Relaxed structures from a DFT study of the aqueous cleavage of the Ge-Sn bond of Ge(OH)3-SnH3 (a cluster model of GeSn) by HF2⁻; 3 further explicit waters

They can include metastable forms and fragments. Learned potentials proposed many of the starting structures.

The reactants' complex (2 F, 1 Ge, 13 H, 6 O and 1 Sn atoms, charge -1, singlet), relaxed in B3LYP-D4 in a continuum of water:
23
pbc="F F F"
O -0.407 1.93 -1.878
Ge 0.61 0.779 -0.939
O 0.035 -0.83 -1.523
O 0.117 0.882 0.809
Sn 3.168 1.28 -1.168
F -2.392 -2.187 1.179
F -2.428 0.118 1.057
O 0.217 -2.745 0.472
O -3.019 1.252 -1.278
O 1.576 -0.991 2.161
H -1.367 1.741 -1.722
H 0.156 -1.537 -0.839
H -0.83 0.615 0.934
H 3.546 2.634 -0.196
H 3.511 1.6 -2.811
H 4.016 -0.103 -0.633
H -2.42 -1.131 1.122
H 0.73 -2.224 1.133
H -0.714 -2.646 0.76
H -3.595 2.011 -1.097
H -2.865 0.831 -0.396
H 1.055 -0.248 1.764
H 1.299 -1.03 3.088

The products' complex (2 F, 1 Ge, 13 H, 6 O and 1 Sn atoms, charge -1, singlet), relaxed in B3LYP-D4 in a continuum of water:
23
pbc="F F F"
O -0.043 1.736 0.547
Ge -0.214 1.467 -1.226
O -0.144 2.854 -2.366
O -0.393 -0.219 -1.849
Sn -2.415 -1.14 1.59
F -2.053 1.669 -1.133
F 1.639 1.269 -1.338
O 1.82 0.4 2.159
O 3.03 -0.772 -0.135
O 0.783 -2.358 -0.568
H -0.922 1.772 0.96
H 0.776 3.014 -2.628
H -1.337 -0.444 -1.891
H -0.842 -1.715 1.947
H -3.556 -2.019 2.52
H -2.522 0.521 1.992
H 1.142 0.879 1.634
H 0.342 -1.6 -1.022
H 0.325 -2.422 0.285
H 2.333 -1.457 -0.256
H 2.658 -0.006 -0.621
H 2.338 -0.069 1.47
H -2.746 -1.361 -0.073

An intermediate (2 F, 1 Ge, 13 H, 6 O and 1 Sn atoms, charge -1, singlet), relaxed in B3LYP-D4 in a continuum of water:
23
pbc="F F F"
O -1.724 0.996 -0.959
Ge -0.973 0.561 0.664
O -2.143 -0.222 1.817
O -0.611 -1.239 -0.003
Sn 1.492 1.231 1.231
F -1.601 2.296 1.309
F -2.398 -2.592 -0.821
O 0.801 -2.533 1.994
O 0.276 1.199 -2.814
O 1.455 -1.074 -1.852
H -2.119 1.879 -0.876
H -2.566 0.476 2.34
H 0.11 -1.223 -0.678
H 2.576 -0.069 0.946
H 1.946 2.562 0.249
H 1.596 1.697 2.878
H -1.618 -1.988 -0.466
H 0.264 -2.095 1.29
H 1.608 -1.998 2.033
H -0.474 1.177 -2.165
H 0.774 2.001 -2.592
H 1.132 -0.225 -2.244
H 2.197 -0.819 -1.281

An intermediate (2 F, 1 Ge, 13 H, 6 O and 1 Sn atoms, charge -1, singlet), relaxed in B3LYP-D4 in a continuum of water:
23
pbc="F F F"
O 1.17 -2.147 -1.848
Ge 1.086 -2.009 -0.094
O -0.596 -1.917 0.441
O 2.158 -0.852 0.673
Sn 0.447 1.166 -2.896
F 1.716 -3.571 0.426
F -1.476 1.433 1.647
O -0.856 -0.945 2.913
O 1.178 1.62 0.855
O -2.134 0.208 -0.262
H 1.034 -1.266 -2.283
H -1.59 -0.619 -0.176
H 1.76 0.068 0.74
H -1.267 1.459 -2.378
H 0.295 2.369 -4.216
H 1.038 2.422 -1.738
H -1.049 -0.024 2.637
H -0.003 -0.896 3.372
H -0.664 -1.636 1.402
H 1.119 1.957 -0.063
H 0.252 1.614 1.175
H -1.805 0.9 0.751
H -1.811 0.665 -1.078

An intermediate (2 F, 1 Ge, 13 H, 6 O and 1 Sn atoms, charge -1, singlet), relaxed in B3LYP-D4 in a continuum of water:
23
pbc="F F F"
O 1.812 1.516 0.796
Ge 0.874 1.768 -0.744
O 1.672 2.459 -2.193
O -0.847 1.252 -0.766
Sn -1.793 -2.681 -0.977
F 0.356 3.445 -0.152
F 1.458 0.085 -1.297
O 0.844 -0.506 2.098
O 1.518 -2.136 0.24
O -1.59 0.099 1.649
H 1.78 2.326 1.332
H 1.553 3.422 -2.2
H -0.979 0.38 -1.2
H -2.775 -1.937 0.355
H -3.281 -3.042 -1.919
H -1.613 -1.073 -1.794
H 1.284 0.314 1.681
H -0.172 -0.326 1.979
H -1.413 0.641 0.841
H 0.742 -2.665 -0.042
H 1.559 -1.404 -0.419
H 1.085 -1.258 1.437
H -2.073 -0.679 1.293
